Relaxed point defects in WRe2Rh3 (P2/c)

Each is one defect in a periodic cell, named by the atoms that it adds and removes. Nearby atoms may have rearranged, and its site needn't be the most stable one. Unless it was free, the lattice is the bulk crystal's, which may come from another functional.

One W vacancy (Re16Rh24W7), relaxed in r2SCAN:
47
Lattice="10.2831 0 -0.0071 5.9947 4.8013 -6.9115 -11.9895 0 13.8231" pbc="T T T"
W 5.781 4.017 -5.185
W 10.923 4.016 -5.188
Rh 4.645 3.223 -2.888
Rh 9.795 3.199 -2.896
Re 7.25 4.009 -2.867
Re 12.369 3.999 -2.878
Rh 2.803 1.601 -1.753
Rh 7.932 1.599 -1.733
Rh 0.927 3.225 -0.57
Rh 6.066 3.204 -0.578
Re 3.472 4.007 -0.576
Re 8.625 3.993 -0.562
Re 1.655 0.817 0.584
Re 6.816 0.797 0.566
Rh 4.223 1.589 0.564
Rh 9.365 1.586 0.563
Rh 2.36 3.214 1.72
Rh 7.496 3.214 1.727
W 4.928 3.996 1.723
Re -2.081 0.817 2.87
Re 3.04 0.797 2.881
Rh 0.492 1.586 2.884
Rh 5.634 1.589 2.883
Rh -1.354 3.225 4.024
Rh 3.791 3.204 4.025
Re 1.232 3.993 4.009
Re 6.385 4.007 4.023
W -0.644 0.786 5.185
W 4.499 0.778 5.192
Rh -3.229 1.601 5.207
Rh 1.925 1.599 5.18
Rh -5.071 3.223 6.342
Rh 0.061 3.199 6.343
Re -2.512 3.999 6.324
Re 2.607 4.009 6.314
Re -4.344 0.748 7.504
Re 0.842 0.786 7.487
Rh -1.8 1.584 7.49
Rh 3.371 1.603 7.48
Rh -3.637 3.206 8.635
Rh 1.504 3.206 8.635
Re -8.073 0.748 9.773
Re -2.975 0.786 9.783
Rh -5.504 1.603 9.79
Rh -0.333 1.584 9.78
W -6.632 0.778 12.078
W -1.489 0.786 12.085

One Re vacancy (Re15Rh24W8), relaxed in r2SCAN:
47
Lattice="10.2831 0 -0.0071 5.9947 4.8013 -6.9115 -11.9895 0 13.8231" pbc="T T T"
W 5.769 4.027 -5.204
W 10.932 4.018 -5.199
Rh 4.645 3.216 -2.876
Rh 9.796 3.224 -2.895
Re 7.242 4.002 -2.879
Re 12.379 4.002 -2.887
Rh 2.804 1.593 -1.734
Rh 7.934 1.623 -1.732
Rh 0.931 3.207 -0.576
Rh 6.064 3.215 -0.581
Re 3.473 3.999 -0.568
Re 8.62 4.018 -0.572
Re 6.825 0.787 0.545
Rh 4.247 1.58 0.541
Re 1.673 0.802 0.573
Rh 9.368 1.6 0.566
Rh 2.371 3.21 1.719
Rh 7.497 3.197 1.719
W 4.922 4.018 1.728
W -0.192 3.994 1.775
Re -2.095 0.798 2.876
Re 3.02 0.822 2.894
Rh 0.494 1.582 2.88
Rh 5.642 1.588 2.871
Rh -1.371 3.218 4.036
Rh 3.789 3.231 4.021
Re 6.379 3.989 4.025
W -0.62 0.806 5.171
W 4.496 0.79 5.179
Rh -3.221 1.59 5.193
Rh 1.932 1.597 5.191
Rh -5.068 3.202 6.34
Re -2.53 4.008 6.333
Re 2.613 3.993 6.32
Rh 0.056 3.226 6.351
Re -4.33 0.785 7.513
Re 0.813 0.797 7.489
Rh -1.797 1.588 7.5
Rh 3.363 1.579 7.478
Rh -3.628 3.216 8.641
Rh 1.497 3.188 8.644
Re -8.067 0.785 9.795
Re -2.954 0.752 9.789
Rh -5.502 1.618 9.785
Rh -0.375 1.588 9.797
W -6.591 0.727 12.066
W -1.518 0.777 12.089

One Rh vacancy (Re16Rh23W8), relaxed in r2SCAN:
47
Lattice="10.2831 0 -0.0071 5.9947 4.8013 -6.9115 -11.9895 0 13.8231" pbc="T T T"
W 10.911 4.03 -5.185
W 5.805 4.079 -5.145
Rh 4.635 3.198 -2.878
Rh 9.795 3.199 -2.885
Re 7.237 4.011 -2.891
Re 12.377 4.01 -2.886
Rh 2.782 1.601 -1.733
Rh 7.915 1.597 -1.745
Rh 0.928 3.197 -0.558
Rh 6.069 3.21 -0.581
Re 3.486 4.012 -0.587
Re 8.624 4.01 -0.578
Re 1.672 0.809 0.603
Re 6.808 0.794 0.568
Rh 4.226 1.601 0.557
Rh 9.356 1.598 0.563
Rh 2.356 3.166 1.731
Rh 7.504 3.189 1.727
W -0.198 3.988 1.749
W 4.927 4.016 1.719
Re -2.092 0.81 2.888
Re 2.982 0.805 2.854
Rh 5.622 1.595 2.877
Rh -1.338 3.162 4.017
Rh 3.786 3.203 4.019
Re 1.24 3.991 4.027
Re 6.376 4.004 4.027
W -0.615 0.804 5.123
W 4.499 0.782 5.179
Rh -3.219 1.607 5.182
Rh 1.94 1.613 5.187
Rh -5.074 3.204 6.345
Rh 0.075 3.2 6.325
Re -2.526 4.006 6.331
Re 2.628 4.007 6.344
Re -4.331 0.791 7.479
Re 0.817 0.793 7.475
Rh -1.772 1.587 7.465
Rh 3.377 1.594 7.493
Rh -3.621 3.186 8.631
Rh 1.505 3.2 8.639
Re -8.087 0.789 9.786
Re -2.938 0.792 9.784
Rh -5.496 1.583 9.791
Rh -0.355 1.599 9.781
W -6.637 0.775 12.092
W -1.496 0.783 12.087
